Relaxed point defects in Ba3Sr6Mg6Cu6P8As4 (C2/m)

Each is one defect in a periodic cell, named by the atoms that it adds and removes. Nearby atoms may have rearranged, and its site needn't be the most stable one. Unless it was free, the lattice is the bulk crystal's, which may come from another functional.

P in place of one Sr atom (As12Ba9Cu18Mg18P25Sr17, charge -1), relaxed in r2SCAN:
99
Lattice="-11.0586 -6.3884 -0.0041 -11.0586 6.3884 -0.0041 -0.0059 0 -16.1993" pbc="T T T"
Mg -13.473 -2.072 -15.266
Mg -9.861 -0.004 -15.313
Mg -13.501 2.124 -15.271
Mg -6.084 2.098 -15.282
Mg -9.815 4.262 -15.331
Mg -9.7 -4.317 -15.25
Mg -6.143 -2.129 -15.24
Mg -2.458 0.009 -15.25
Mg -17.26 0.073 -15.248
P -19.649 -0.094 -14.633
As -12.254 -4.221 -14.45
As -15.954 -2.122 -14.457
As -8.627 -2.122 -14.505
P -12.26 0.028 -14.494
P -4.861 -0.009 -14.491
As -8.587 2.131 -14.488
As -15.961 2.165 -14.468
As -12.278 4.257 -14.431
Sr -18.403 -2.097 -12.579
Sr -11.028 -2.069 -12.498
Ba -7.301 -0.08 -12.47
Sr -11.022 2.126 -12.483
Sr -3.662 2.094 -12.453
Ba -21.924 0.074 -12.417
Ba -14.786 0.108 -12.359
Sr -14.783 4.196 -12.372
P -19.382 1.52 -11.027
Cu -17.113 2.085 -10.615
Cu -12.355 -4.204 -10.27
Cu -15.926 -2.237 -10.266
P -13.47 -2.141 -10.263
Cu -19.468 -0.569 -10.274
Cu -12.188 0.036 -10.29
P -9.85 0.035 -10.294
P -2.436 0 -10.28
Cu -8.566 2.056 -10.301
P -6.058 2.127 -10.279
P -13.267 2.179 -10.285
Cu -12.241 4.248 -10.292
Cu -8.598 -2.009 -10.247
P -17.21 -0.243 -10.175
Cu -4.838 -0.015 -10.245
P -9.768 4.081 -10.231
P -10.001 -3.868 -10.074
P -6.146 -2.062 -10.148
Ba -14.755 0.114 -8.196
Sr -14.752 4.175 -8.212
Sr -14.713 -4.263 -8.107
Ba -22.066 0.01 -8.124
Ba -7.349 0.017 -8.069
Sr -11.03 2.144 -8.088
Sr -7.443 -4.233 -8.036
Sr -11.106 -2.008 -8.028
Sr -7.299 4.155 -8.016
P -12.315 -4.2 -5.979
P -15.969 -2.152 -5.963
Cu -13.516 -2.135 -5.954
P -19.609 0.002 -5.966
Cu -17.23 0.01 -5.979
P -12.267 0.036 -5.957
Cu -2.493 -0.018 -5.999
P -16.003 2.191 -5.974
Cu -13.509 2.195 -5.965
P -12.318 4.24 -6.003
Cu -9.844 -4.181 -5.948
P -8.64 -2.139 -5.93
Cu -6.096 -2.142 -5.946
Cu -9.87 0.027 -5.944
P -4.855 0.008 -5.947
P -8.626 2.184 -5.934
Cu -6.065 2.156 -5.924
Cu -9.801 4.241 -5.946
Sr -14.705 -4.277 -3.796
Sr -18.394 -2.098 -3.808
Sr -11.045 -2.099 -3.796
Sr -3.67 -2.092 -3.804
Ba -14.774 0.025 -3.83
Ba -7.371 0.008 -3.812
Ba -0.03 0.012 -3.836
Sr -18.411 2.122 -3.801
Sr -11.058 2.12 -3.824
As -9.815 4.207 -1.857
As -9.794 -4.238 -1.82
As -13.482 -2.137 -1.784
As -6.114 -2.144 -1.793
P -17.21 0.016 -1.778
P -9.859 0.014 -1.789
As -13.487 2.174 -1.806
As -6.092 2.161 -1.787
P -2.458 0.018 -1.732
Mg -15.981 -2.053 -0.956
Mg -8.62 -2.081 -0.965
Mg -19.618 -0.039 -0.99
Mg -12.247 0.028 -0.961
Mg -8.594 2.085 -0.991
Mg -12.29 4.31 -0.963
Mg -12.257 -4.281 -0.95
Mg -4.856 -0.015 -0.942
Mg -15.971 2.102 -0.949

P in place of one Sr atom (As12Ba9Cu18Mg18P25Sr17, charge -3), loosely relaxed in r2SCAN:
99
Lattice="-11.0586 -6.3884 -0.0041 -11.0586 6.3884 -0.0041 -0.0059 0 -16.1993" pbc="T T T"
Mg -9.815 -4.315 -15.252
Mg -13.506 -2.108 -15.259
Mg -6.115 -2.105 -15.279
Mg -17.243 -0.011 -15.254
Mg -2.498 -0.021 -15.292
Mg -13.513 2.067 -15.278
Mg -6.124 2.097 -15.261
Mg -9.867 -0.009 -15.243
Mg -9.831 4.272 -15.236
As -12.313 -4.266 -14.47
As -8.605 -2.169 -14.455
P -19.642 -0.025 -14.471
P -12.274 -0.014 -14.507
P -4.883 -0.007 -14.511
As -15.99 -2.145 -14.427
As -15.988 2.135 -14.444
As -8.614 2.144 -14.423
As -12.328 4.212 -14.449
Sr -18.442 -2.122 -12.38
Sr -11.08 -2.138 -12.404
Sr -3.722 -2.102 -12.361
Ba -7.288 -0.022 -12.41
Sr -18.44 2.107 -12.388
Sr -3.696 2.099 -12.392
Ba -11.065 6.375 -12.377
Ba -14.643 0.015 -12.303
Sr -11.139 2.053 -12.339
P -9.787 -0.014 -10.584
P -9.784 -4.254 -10.382
P -13.554 -2.254 -10.406
Cu -12.276 -4.193 -10.269
Cu -15.986 -2.188 -10.274
Cu -8.671 -2.179 -10.327
Cu -19.61 0.018 -10.286
Cu -8.65 2.134 -10.32
P -9.822 4.214 -10.282
P -6.147 -2.184 -10.233
P -17.222 -0.014 -10.244
Cu -4.897 0.032 -10.192
P -2.517 0.027 -10.234
Cu -16.005 2.165 -10.219
P -6.138 2.15 -10.234
P -13.57 2.276 -10.241
Cu -12.357 4.282 -10.249
Cu -11.985 -0.499 -9.933
Sr -11.109 2.149 -8.163
Ba -11.071 -6.285 -8.129
Sr -14.711 -4.173 -8.052
Sr -7.441 -4.223 -8.102
Sr -3.734 -2.108 -8.093
Ba -14.595 -0.108 -8.065
Ba -7.576 -0.097 -8.124
Sr -7.414 4.239 -8.146
P -11.376 -0.701 -7.699
Cu -12.377 -2.27 -6.486
Cu -9.86 -0.028 -6.082
P -16.215 -2.184 -5.992
P -19.664 0.009 -5.98
Cu -17.309 -0.01 -6.016
P -4.926 0.015 -5.981
P -8.704 2.148 -5.97
Cu -6.246 2.132 -6.004
P -16.009 2.156 -5.965
P -12.352 4.25 -5.971
Cu -9.857 4.222 -5.996
Cu -9.832 -4.203 -5.913
Cu -6.154 -2.185 -5.906
Cu -2.535 -0.003 -5.949
Cu -13.546 2.217 -5.926
P -12.286 -4.357 -5.769
P -8.56 -2.228 -5.771
P -12.28 0.111 -5.716
Sr -14.747 -4.191 -3.925
Ba -14.805 -0.102 -3.91
Sr -11.011 -2.106 -3.773
Sr -3.707 -2.104 -3.824
Ba -7.426 0.016 -3.844
Sr -18.417 2.08 -3.813
Sr -11.026 2.108 -3.798
Sr -7.409 4.258 -3.85
Ba -11.078 6.353 -3.814
As -9.809 -4.264 -1.753
As -13.505 -2.162 -1.771
As -6.125 -2.154 -1.778
P -2.489 -0.02 -1.752
As -13.52 2.121 -1.814
As -6.128 2.155 -1.779
P -17.235 -0.023 -1.731
P -9.842 -0.006 -1.698
As -9.82 4.218 -1.742
Mg -12.315 -4.319 -0.976
Mg -12.252 -0.012 -0.96
Mg -4.878 0.006 -0.972
Mg -15.999 2.072 -0.972
Mg -12.328 4.268 -0.961
Mg -15.991 -2.099 -0.948
Mg -8.609 -2.109 -0.944
Mg -19.622 -0.023 -0.927
Mg -8.606 2.082 -0.924

P in place of one Sr atom (As12Ba9Cu18Mg18P25Sr17, charge -2, atomic moments summing to 0.6 μB), loosely relaxed in r2SCAN:
99
Lattice="-11.0586 -6.3884 -0.0041 -11.0586 6.3884 -0.0041 -0.0059 0 -16.1993" pbc="T T T"
Mg -13.471 -2.073 -15.253
Mg -9.859 -0.001 -15.308
Mg -13.498 2.118 -15.263
Mg -6.084 2.096 -15.272
Mg -9.813 4.262 -15.327
Mg -9.699 -4.318 -15.229
Mg -6.142 -2.128 -15.232
Mg -2.455 0.007 -15.24
Mg -17.257 0.07 -15.237
P -19.647 -0.097 -14.632
As -15.953 -2.123 -14.454
As -8.624 -2.115 -14.513
P -12.256 0.026 -14.494
P -4.858 -0.01 -14.487
As -8.586 2.135 -14.485
As -15.958 2.165 -14.471
As -12.252 -4.223 -14.446
As -12.275 4.253 -14.433
Sr -18.39 -2.083 -12.543
Sr -11.004 -2.081 -12.461
Ba -7.316 -0.088 -12.444
Ba -21.927 0.086 -12.378
Sr -11.023 2.122 -12.448
Sr -3.659 2.096 -12.428
Ba -14.799 0.119 -12.322
Sr -14.787 4.174 -12.333
P -19.455 1.523 -11.044
Cu -17.185 2.06 -10.652
Cu -12.37 -4.203 -10.267
Cu -15.903 -2.244 -10.259
P -13.466 -2.146 -10.263
Cu -19.451 -0.555 -10.269
Cu -12.172 0.029 -10.291
P -9.832 0.046 -10.303
P -2.447 -0.005 -10.266
Cu -8.557 2.093 -10.306
P -6.062 2.124 -10.286
P -13.271 2.178 -10.282
Cu -12.224 4.247 -10.287
Cu -8.603 -1.988 -10.218
P -17.185 -0.271 -10.16
Cu -4.842 -0.02 -10.243
P -9.775 4.094 -10.229
P -10.039 -3.839 -10.059
P -6.15 -2.086 -10.14
Ba -22.041 0.019 -8.17
Ba -14.752 0.124 -8.225
Sr -14.749 4.167 -8.23
Sr -14.71 -4.261 -8.123
Sr -7.469 -4.246 -8.073
Ba -7.356 0.022 -8.09
Sr -11.022 2.144 -8.116
Sr -11.112 -2.01 -8.037
Sr -7.297 4.159 -8.046
P -12.316 -4.2 -5.97
Cu -9.847 -4.183 -5.955
P -15.969 -2.152 -5.958
Cu -13.519 -2.135 -5.959
Cu -6.104 -2.144 -5.959
P -19.608 0.001 -5.962
Cu -17.229 0.014 -5.993
P -12.263 0.037 -5.953
Cu -9.87 0.029 -5.95
P -4.851 0.009 -5.951
Cu -2.485 -0.018 -6.012
P -16.005 2.191 -5.973
Cu -13.507 2.194 -5.977
P -12.313 4.241 -6.004
Cu -9.801 4.242 -5.955
P -8.639 -2.14 -5.926
P -8.623 2.183 -5.932
Cu -6.07 2.156 -5.934
Sr -14.703 -4.275 -3.809
Sr -18.396 -2.098 -3.823
Sr -11.048 -2.096 -3.808
Sr -3.665 -2.094 -3.823
Ba -14.762 0.023 -3.842
Ba -7.373 0.012 -3.826
Ba -0.024 0.009 -3.849
Sr -18.414 2.122 -3.818
Sr -11.057 2.12 -3.838
As -9.813 4.206 -1.86
As -9.792 -4.236 -1.816
As -13.481 -2.141 -1.781
As -6.11 -2.146 -1.796
P -17.209 0.016 -1.777
P -9.859 0.015 -1.793
As -13.483 2.174 -1.809
As -6.089 2.162 -1.786
P -2.458 0.018 -1.733
Mg -8.618 -2.076 -0.962
Mg -19.618 -0.039 -0.986
Mg -12.246 0.026 -0.96
Mg -8.592 2.085 -0.988
Mg -12.288 4.31 -0.962
Mg -12.254 -4.283 -0.942
Mg -15.978 -2.054 -0.95
Mg -4.855 -0.015 -0.936
Mg -15.967 2.102 -0.946

As in place of one Ba atom (As13Ba8Cu18Mg18P24Sr18, charge +1), relaxed in r2SCAN:
99
Lattice="-11.0586 -6.3884 -0.0041 -11.0586 6.3884 -0.0041 -0.0059 0 -16.1993" pbc="T T T"
Mg -13.478 -2.112 -15.256
Mg -6.138 -2.094 -15.279
Mg -17.216 0.005 -15.286
Mg -9.861 -0.013 -15.279
Mg -6.125 2.098 -15.275
Mg -9.836 -4.362 -15.202
Mg -2.479 0.054 -15.218
Mg -13.477 2.11 -15.198
Mg -9.769 4.353 -15.212
As -15.977 -2.151 -14.452
As -8.624 -2.167 -14.451
P -19.587 0.005 -14.488
P -12.253 0.004 -14.462
P -4.895 -0.005 -14.481
As -12.286 -4.251 -14.4
As -8.623 2.149 -14.444
As -15.975 2.167 -14.432
As -12.233 4.352 -14.233
Sr -18.451 -2.064 -12.503
Sr -18.513 2.073 -12.456
Sr -3.656 2.108 -12.467
Sr -11.052 -2.19 -12.436
Sr -3.759 -2.114 -12.447
Ba -14.732 -0.016 -12.398
Ba -7.353 -0.02 -12.434
Sr -11.048 2.05 -12.447
As -11.362 5.679 -11.969
P -9.849 4.269 -10.464
Cu -12.227 -4.309 -10.375
Cu -19.788 0.034 -10.4
P -2.437 -0.017 -10.372
Cu -12.365 4.17 -10.397
Cu -16.016 -2.163 -10.295
P -13.491 -2.208 -10.279
Cu -8.611 -2.162 -10.261
P -6.112 -2.174 -10.266
P -17.296 -0.018 -10.277
Cu -12.241 -0.04 -10.256
P -9.868 0.003 -10.263
Cu -4.897 -0.021 -10.3
Cu -8.614 2.128 -10.33
Cu -16.043 2.151 -10.274
P -6.121 2.187 -10.25
P -9.803 -4.2 -10.21
P -13.498 2.151 -10.229
Ba -11.058 -6.378 -8.093
Sr -7.4 -4.271 -8.115
Sr -14.738 -4.225 -8.108
Sr -11.069 -2.162 -8.12
Sr -18.408 -2.108 -8.089
Ba -14.766 -0.016 -8.112
Ba -7.377 -0.003 -8.099
Sr -11.078 2.097 -8.073
Sr -14.767 4.227 -8.088
P -12.333 -4.214 -5.98
Cu -9.823 -4.217 -5.952
P -16.007 -2.158 -5.958
P -8.641 -2.17 -5.958
P -19.631 -0.001 -5.977
Cu -17.254 0.021 -5.957
P -12.259 0.003 -5.965
Cu -9.887 -0.022 -5.964
P -4.88 0.011 -5.979
Cu -2.518 0.01 -5.975
P -16.012 2.175 -5.959
Cu -13.515 2.17 -5.954
P -8.642 2.185 -5.996
Cu -6.129 2.175 -5.952
P -12.328 4.222 -5.98
Cu -9.821 4.225 -5.964
Cu -13.504 -2.154 -5.948
Cu -6.148 -2.173 -5.945
Ba -11.085 -6.369 -3.824
Sr -18.417 -2.097 -3.794
Sr -11.05 -2.116 -3.792
Sr -3.681 -2.096 -3.799
Ba -14.753 0.031 -3.808
Ba -7.399 0.012 -3.825
Sr -18.428 2.113 -3.796
Sr -11.042 2.113 -3.798
Sr -3.673 2.119 -3.788
As -9.811 -4.245 -1.777
As -13.486 -2.138 -1.779
As -6.125 -2.145 -1.786
P -17.2 0.014 -1.753
As -6.125 2.156 -1.784
As -9.801 4.255 -1.755
P -9.852 0.001 -1.743
P -2.472 0.013 -1.702
As -13.462 2.205 -1.693
Mg -15.976 -2.086 -0.962
Mg -8.627 -2.11 -0.953
Mg -12.258 4.365 -0.97
Mg -12.284 -4.28 -0.919
Mg -19.591 0.021 -0.929
Mg -12.243 0.008 -0.928
Mg -4.873 0.001 -0.945
Mg -15.977 2.109 -0.943
Mg -8.622 2.095 -0.95

As in place of one Ba atom (As13Ba8Cu18Mg18P24Sr18, charge -1), relaxed in r2SCAN:
99
Lattice="-11.0586 -6.3884 -0.0041 -11.0586 6.3884 -0.0041 -0.0059 0 -16.1993" pbc="T T T"
Mg -9.824 -4.305 -15.255
Mg -13.493 -2.089 -15.261
Mg -6.124 -2.095 -15.265
Mg -17.256 0.007 -15.268
Mg -9.865 -0.002 -15.266
Mg -2.495 -0.004 -15.251
Mg -13.493 2.084 -15.256
Mg -6.126 2.099 -15.268
Mg -9.823 4.301 -15.252
P -19.652 0 -14.466
P -12.257 -0.004 -14.46
P -4.897 0.002 -14.475
As -12.308 -4.244 -14.433
As -8.617 -2.158 -14.447
As -15.995 -2.13 -14.442
As -15.991 2.142 -14.432
As -8.616 2.155 -14.447
As -12.307 4.235 -14.426
Sr -14.775 -4.213 -12.454
Sr -11.06 -2.151 -12.394
Sr -18.455 -2.088 -12.417
Ba -14.709 0.003 -12.36
Ba -7.371 0 -12.417
Sr -18.458 2.089 -12.415
Sr -11.05 2.127 -12.394
Sr -14.764 4.246 -12.427
Ba -11.068 6.374 -12.297
P -2.734 0.076 -10.508
P -9.737 -4.198 -10.303
Cu -8.621 -2.164 -10.284
P -6.135 -2.165 -10.267
Cu -5.005 0.024 -10.251
Cu -8.612 2.151 -10.276
P -6.14 2.168 -10.259
P -9.712 4.176 -10.303
Cu -16.045 -2.165 -10.231
P -13.449 -2.207 -10.243
Cu -19.705 -0.001 -10.193
P -17.232 0 -10.229
Cu -12.216 -0.032 -10.22
P -9.848 -0.012 -10.249
Cu -16.053 2.164 -10.234
P -13.425 2.208 -10.24
Cu -12.227 -4.298 -10.077
Cu -12.117 4.202 -10.042
As -1.276 -0.054 -8.679
Sr -11.034 -2.251 -8.08
Sr -3.646 -2.094 -8.124
Ba -14.716 -0.002 -8.086
Ba -7.397 -0.008 -8.088
Sr -18.49 2.095 -8.095
Sr -3.648 2.087 -8.096
Sr -11.024 2.193 -8.052
Sr -7.43 4.29 -8.086
Cu -2.216 -0.018 -6.314
Cu -9.805 -4.28 -5.958
P -16.007 -2.17 -5.981
P -8.636 -2.182 -5.959
Cu -6.084 -2.157 -5.966
Cu -17.245 -0.003 -5.96
Cu -9.862 -0.027 -5.956
P -4.874 -0.001 -5.997
P -16.006 2.171 -5.98
P -8.632 2.178 -5.956
Cu -6.089 2.153 -5.968
Cu -9.807 4.264 -5.958
Cu -13.452 -2.17 -5.941
P -19.62 -0.002 -5.914
P -12.245 -0.005 -5.935
Cu -13.455 2.155 -5.943
P -12.278 -4.164 -5.846
P -12.28 4.153 -5.827
Sr -3.626 -2.068 -3.854
Ba -0.032 -0.006 -3.869
Sr -3.628 2.056 -3.853
Sr -18.43 -2.106 -3.812
Sr -11.039 -2.124 -3.783
Ba -14.772 0.001 -3.822
Ba -7.379 0.002 -3.828
Sr -18.43 2.101 -3.812
Sr -11.037 2.113 -3.785
As -9.812 -4.243 -1.766
As -13.498 -2.151 -1.767
As -6.115 -2.152 -1.78
As -13.498 2.144 -1.762
As -6.114 2.153 -1.783
As -9.811 4.239 -1.761
P -17.228 0.003 -1.726
P -9.842 -0.003 -1.728
P -2.477 -0.003 -1.717
Mg -12.303 -4.302 -0.951
Mg -15.985 -2.088 -0.958
Mg -8.61 -2.1 -0.951
Mg -15.983 2.093 -0.954
Mg -8.61 2.096 -0.951
Mg -19.631 -0.002 -0.946
Mg -12.243 -0.003 -0.941
Mg -4.871 0 -0.948
Mg -12.303 4.295 -0.949

As in place of one Ba atom (As13Ba8Cu18Mg18P24Sr18, charge -3), relaxed in r2SCAN:
99
Lattice="-11.0586 -6.3884 -0.0041 -11.0586 6.3884 -0.0041 -0.0059 0 -16.1993" pbc="T T T"
Mg -9.814 -4.306 -15.252
Mg -13.485 -2.089 -15.258
Mg -6.126 -2.1 -15.261
Mg -17.242 -0.005 -15.271
Mg -9.866 -0.002 -15.252
Mg -2.49 -0.004 -15.253
Mg -13.486 2.081 -15.258
Mg -6.125 2.093 -15.261
Mg -9.813 4.3 -15.252
P -19.633 -0.002 -14.484
P -12.255 -0.005 -14.461
P -4.895 -0.005 -14.479
As -12.299 -4.244 -14.446
As -8.614 -2.157 -14.445
As -15.982 -2.142 -14.441
As -15.984 2.134 -14.442
As -8.614 2.151 -14.447
As -12.299 4.235 -14.446
Sr -14.75 -4.24 -12.413
Sr -18.437 -2.099 -12.385
Ba -7.375 -0.004 -12.386
Sr -18.441 2.092 -12.384
Sr -14.749 4.237 -12.414
Sr -11.068 -2.173 -12.335
Ba -22.1 -0.003 -12.298
Ba -14.693 -0.009 -12.334
Sr -11.069 2.163 -12.335
P -2.662 -0.002 -10.552
P -9.729 4.187 -10.353
P -9.731 -4.203 -10.343
Cu -8.598 -2.174 -10.281
P -6.123 -2.169 -10.268
Cu -4.964 -0.004 -10.27
Cu -8.598 2.161 -10.28
P -6.124 2.157 -10.262
Cu -15.978 -2.191 -10.218
P -13.46 -2.221 -10.229
Cu -19.654 -0.006 -10.235
P -17.221 -0.006 -10.235
Cu -12.209 -0.006 -10.197
P -9.861 -0.008 -10.248
Cu -15.975 2.181 -10.223
P -13.456 2.211 -10.228
Cu -12.199 -4.333 -10.062
Cu -12.186 4.317 -10.061
As -1.306 -0.004 -8.581
Sr -11.061 -2.28 -8.089
Sr -3.616 -2.075 -8.113
Ba -14.73 -0.002 -8.087
Ba -7.393 -0.005 -8.107
Sr -18.497 2.089 -8.111
Sr -3.613 2.063 -8.107
Sr -11.059 2.268 -8.086
Sr -7.443 4.291 -8.107
Cu -2.33 -0.009 -6.223
Cu -9.846 -4.283 -5.957
P -16.006 -2.175 -5.964
P -8.631 -2.188 -5.97
Cu -6.121 -2.165 -5.977
Cu -17.266 -0.004 -5.961
P -12.245 -0.001 -5.954
Cu -9.891 -0.003 -6
P -4.869 -0.004 -5.971
P -16.006 2.172 -5.967
P -8.632 2.187 -5.971
Cu -6.12 2.161 -5.978
Cu -9.847 4.279 -5.955
Cu -13.496 -2.168 -5.936
P -19.625 -0.001 -5.915
Cu -13.498 2.165 -5.94
P -12.302 -4.157 -5.776
P -12.306 4.156 -5.777
Sr -3.637 -2.066 -3.866
Ba -7.394 0.003 -3.858
Ba -0.04 -0.004 -3.878
Sr -3.639 2.055 -3.868
Sr -18.433 -2.113 -3.844
Sr -11.038 -2.119 -3.819
Ba -14.761 -0.001 -3.847
Sr -18.432 2.103 -3.846
Sr -11.038 2.114 -3.821
As -9.805 -4.242 -1.767
As -6.119 -2.155 -1.781
As -13.494 -2.148 -1.766
As -13.495 2.142 -1.766
As -6.118 2.149 -1.781
As -9.805 4.238 -1.766
P -17.22 -0.003 -1.736
P -9.844 -0.002 -1.726
P -2.476 -0.003 -1.713
Mg -12.298 -4.3 -0.958
Mg -15.978 -2.095 -0.963
Mg -8.611 -2.096 -0.951
Mg -19.62 -0.002 -0.953
Mg -4.871 -0.003 -0.952
Mg -15.979 2.088 -0.963
Mg -8.61 2.092 -0.952
Mg -12.297 4.293 -0.958
Mg -12.242 -0.004 -0.941

As in place of one Ba atom (As13Ba8Cu18Mg18P24Sr18, charge -2, atomic moments summing to 0.5 μB), relaxed in r2SCAN:
99
Lattice="-11.0586 -6.3884 -0.0041 -11.0586 6.3884 -0.0041 -0.0059 0 -16.1993" pbc="T T T"
Mg -9.816 -4.305 -15.258
Mg -13.487 -2.091 -15.261
Mg -6.126 -2.1 -15.266
Mg -17.246 -0.004 -15.271
Mg -9.867 -0.003 -15.26
Mg -2.492 -0.004 -15.253
Mg -13.488 2.083 -15.261
Mg -6.125 2.092 -15.263
Mg -9.816 4.299 -15.255
P -19.64 -0.003 -14.475
P -12.258 -0.004 -14.46
P -4.894 -0.005 -14.471
As -12.301 -4.244 -14.432
As -8.615 -2.158 -14.443
As -15.985 -2.143 -14.437
As -15.986 2.136 -14.437
As -8.614 2.152 -14.441
As -12.302 4.236 -14.429
Sr -14.76 -4.244 -12.422
Sr -18.442 -2.095 -12.387
Sr -11.061 -2.146 -12.359
Ba -7.365 -0.001 -12.388
Sr -18.443 2.087 -12.388
Sr -11.061 2.138 -12.361
Sr -14.76 4.241 -12.424
Ba -22.094 -0.005 -12.311
Ba -14.7 -0.009 -12.341
P -2.669 -0.006 -10.467
P -9.736 -4.2 -10.321
Cu -8.601 -2.172 -10.276
P -6.125 -2.169 -10.267
P -9.856 -0.007 -10.25
Cu -8.607 2.164 -10.269
P -6.125 2.157 -10.263
P -9.743 4.193 -10.312
Cu -15.991 -2.187 -10.225
P -13.459 -2.223 -10.233
Cu -19.667 -0.003 -10.207
P -17.226 -0.007 -10.232
Cu -12.208 -0.006 -10.206
Cu -4.968 -0.006 -10.248
Cu -15.99 2.176 -10.23
P -13.457 2.21 -10.235
Cu -12.191 -4.307 -10.065
Cu -12.196 4.3 -10.072
As -1.265 0.002 -8.58
Sr -11.038 -2.236 -8.074
Sr -3.655 -2.096 -8.094
Ba -14.728 -0.004 -8.083
Ba -7.394 -0.005 -8.093
Sr -18.49 2.09 -8.098
Sr -3.655 2.09 -8.089
Sr -11.041 2.224 -8.068
Sr -7.434 4.292 -8.09
Cu -2.319 -0.009 -6.262
Cu -9.834 -4.281 -5.963
P -16.002 -2.172 -5.973
P -8.627 -2.186 -5.969
Cu -6.115 -2.167 -5.971
Cu -17.264 -0.004 -5.965
P -12.243 -0.002 -5.953
Cu -9.881 -0.007 -5.98
P -4.87 -0.004 -5.988
P -16.002 2.17 -5.977
P -8.628 2.182 -5.97
Cu -6.115 2.161 -5.974
Cu -9.835 4.273 -5.961
Cu -13.485 -2.17 -5.946
P -19.626 -0.001 -5.916
Cu -13.487 2.162 -5.946
P -12.291 -4.165 -5.841
P -12.293 4.157 -5.826
Sr -3.63 -2.062 -3.872
Ba -14.771 -0.002 -3.85
Ba -7.39 0.002 -3.858
Ba -0.053 -0.003 -3.89
Sr -3.633 2.052 -3.873
Sr -18.429 -2.111 -3.841
Sr -11.036 -2.123 -3.821
Sr -18.429 2.102 -3.842
Sr -11.037 2.114 -3.821
As -9.809 -4.244 -1.77
As -13.495 -2.151 -1.771
As -6.117 -2.153 -1.784
As -13.496 2.143 -1.769
As -6.117 2.147 -1.782
As -9.808 4.239 -1.767
P -17.222 -0.003 -1.732
P -9.842 -0.003 -1.728
P -2.476 -0.003 -1.714
Mg -12.299 -4.302 -0.957
Mg -15.981 -2.096 -0.964
Mg -8.611 -2.099 -0.954
Mg -19.623 -0.002 -0.953
Mg -4.87 -0.004 -0.952
Mg -15.981 2.089 -0.963
Mg -8.61 2.093 -0.952
Mg -12.299 4.294 -0.955
Mg -12.242 -0.004 -0.945

As in place of one Sr atom (As13Ba9Cu18Mg18P24Sr17, charge +1), relaxed in r2SCAN:
99
Lattice="-11.0586 -6.3884 -0.0041 -11.0586 6.3884 -0.0041 -0.0059 0 -16.1993" pbc="T T T"
Mg -13.497 -2.084 -15.277
Mg -6.161 -2.144 -15.252
Mg -9.864 -0.024 -15.293
Mg -2.491 -0.002 -15.281
Mg -17.28 0.069 -15.253
Mg -13.496 2.101 -15.286
Mg -6.134 2.093 -15.299
Mg -9.833 4.262 -15.304
Mg -9.751 -4.307 -15.247
P -19.675 -0.069 -14.567
As -16.003 -2.129 -14.464
As -8.628 -2.148 -14.464
P -12.258 0.001 -14.483
P -4.9 -0.013 -14.508
As -8.617 2.13 -14.457
As -15.962 2.155 -14.47
As -12.297 -4.232 -14.444
As -12.301 4.246 -14.43
Sr -3.759 2.092 -12.568
Sr -18.455 -2.089 -12.549
Sr -11.012 -2.133 -12.466
Sr -3.731 -2.137 -12.48
Ba -7.34 -0.071 -12.468
Ba -14.735 0.042 -12.476
Sr -11.047 2.107 -12.475
Ba -22.026 0.051 -12.448
As -18.506 1.585 -11.589
Cu -16.373 2.19 -10.378
Cu -12.829 -4.275 -10.295
P -9.355 -4.243 -10.321
Cu -15.959 -2.209 -10.316
P -13.49 -2.131 -10.26
Cu -19.568 -0.197 -10.266
Cu -12.238 0.036 -10.271
P -9.86 0.005 -10.279
P -2.499 -0.037 -10.293
P -13.443 2.174 -10.276
Cu -8.591 2.161 -10.286
P -6.103 2.171 -10.268
Cu -12.299 4.228 -10.288
Cu -8.528 -2.04 -10.242
P -17.197 -0.101 -10.195
Cu -4.864 0.03 -10.226
P -9.773 4.203 -10.228
P -6.073 -2.031 -10.109
Ba -11.058 -6.347 -8.12
Sr -11.058 -2.119 -8.107
Ba -14.721 0.041 -8.078
Ba -7.382 0.042 -8.052
Sr -11.044 2.145 -8.091
Sr -14.733 4.237 -8.098
Sr -7.333 -4.214 -7.967
Sr -3.751 2.143 -7.995
Sr -7.378 4.204 -8.017
P -12.324 -4.198 -5.993
Cu -9.828 -4.203 -5.951
P -8.647 -2.155 -5.966
P -16.014 -2.15 -5.962
P -19.632 0.019 -5.975
Cu -17.247 -0.008 -5.954
P -12.254 0.007 -5.988
Cu -9.886 -0.007 -5.955
Cu -2.505 0 -5.959
P -15.988 2.183 -5.96
P -12.313 4.245 -5.991
Cu -13.492 -2.146 -5.949
Cu -6.095 -2.137 -5.927
P -4.879 0.01 -5.925
Cu -13.479 2.185 -5.948
P -8.651 2.185 -5.941
Cu -6.138 2.173 -5.895
Cu -9.827 4.245 -5.946
Sr -18.432 -2.098 -3.782
Sr -11.051 -2.109 -3.78
Sr -3.675 -2.103 -3.778
Ba -14.772 0.012 -3.809
Ba -7.41 -0.001 -3.801
Ba -0.036 0.015 -3.816
Sr -18.422 2.114 -3.777
Sr -11.053 2.107 -3.798
Sr -3.671 2.113 -3.77
As -9.813 -4.241 -1.795
As -6.128 -2.157 -1.792
As -13.501 -2.147 -1.78
P -17.233 0.012 -1.761
P -9.864 -0.002 -1.766
As -13.488 2.157 -1.801
As -6.124 2.156 -1.79
As -9.827 4.22 -1.814
P -2.48 0.007 -1.735
Mg -12.285 -4.291 -0.954
Mg -16.005 -2.065 -0.962
Mg -19.636 -0.023 -0.972
Mg -12.249 0.007 -0.957
Mg -4.886 -0.018 -0.956
Mg -15.975 2.094 -0.954
Mg -8.622 2.08 -0.975
Mg -12.307 4.301 -0.963
Mg -8.625 -2.093 -0.948
